Relaxed crystal structures

Fe3CoIr2 (Cmmm), relaxed in r2SCAN:
{"group": "Cmmm", "cell": {"a": 4.217, "b": 8.907, "c": 4.132}, "sites": [["Fe", "2a", 0, 0, 0], ["Fe", "4i", 0, 0.3378, 0], ["Co", "2c", 0.5, 0, 0.5], ["Ir", "4j", 0, 0.1601, 0.5]]}

Fe3CoIr2 (P-3m1), relaxed in r2SCAN:
{"group": "P-3m1", "cell": {"a": 4.19, "c": 5.135}, "sites": [["Co", "1a", 0, 0, 0], ["Fe", "1b", 0, 0, 0.5], ["Fe", "2d", "1/3", "2/3", 0.8436], ["Ir", "2d", "1/3", "2/3", 0.3338]]}

Fe3CoAs4 (Pm), relaxed in r2SCAN:
{"group": "Pm", "cell": {"a": 5.445, "b": 3.389, "c": 6.018, "beta": 89.69}, "sites": [["Co", "1a", 0.003, 0, 0.2], ["Fe", "1a", 0.5053, 0, 0.2829], ["Fe", "1b", 0.4976, 0.5, 0.6897], ["Fe", "1b", 0.996, 0.5, 0.7861], ["As", "1a", 0.2047, 0, 0.563], ["As", "1a", 0.7079, 0, 0.9167], ["As", "1b", 0.2878, 0.5, 0.0704], ["As", "1b", 0.7988, 0.5, 0.4053]]}

Mn2Fe2Co (I4/mmm), relaxed in r2SCAN:
{"group": "I4/mmm", "cell": {"a": 2.812, "c": 15.656}, "sites": [["Mn", "4e", 0, 0, 0.1966], ["Fe", "4e", 0, 0, 0.4094], ["Co", "2a", 0, 0, 0]]}

Mn2Fe2Co (R3m), relaxed in r2SCAN:
{"group": "R3m", "cell": {"a": 4.047, "c": 12.745}, "sites": [["Co", "3a", 0, 0, 0], ["Mn", "3a", 0, 0, 0.1956], ["Fe", "3a", 0, 0, 0.3965], ["Mn", "3a", 0, 0, 0.598], ["Fe", "3a", 0, 0, 0.794]]}

Ta2Fe3Co (R-3m), relaxed in r2SCAN:
{"group": "R-3m", "cell": {"a": 4.775, "c": 11.981}, "sites": [["Co", "3a", 0, 0, 0], ["Fe", "9d", 0.5, 0, 0.5], ["Ta", "6c", 0, 0, 0.3739]]}

Nb2Fe3Co (R-3m), relaxed in r2SCAN:
{"group": "R-3m", "cell": {"a": 4.89, "c": 11.837}, "sites": [["Co", "3a", 0, 0, 0], ["Fe", "9d", 0.5, 0, 0.5], ["Nb", "6c", 0, 0, 0.3747]]}

W2Fe3Co (R-3m), relaxed in r2SCAN:
{"group": "R-3m", "cell": {"a": 4.755, "c": 11.627}, "sites": [["Co", "3a", 0, 0, 0], ["Fe", "9d", 0.5, 0, 0.5], ["W", "6c", 0, 0, 0.3744]]}
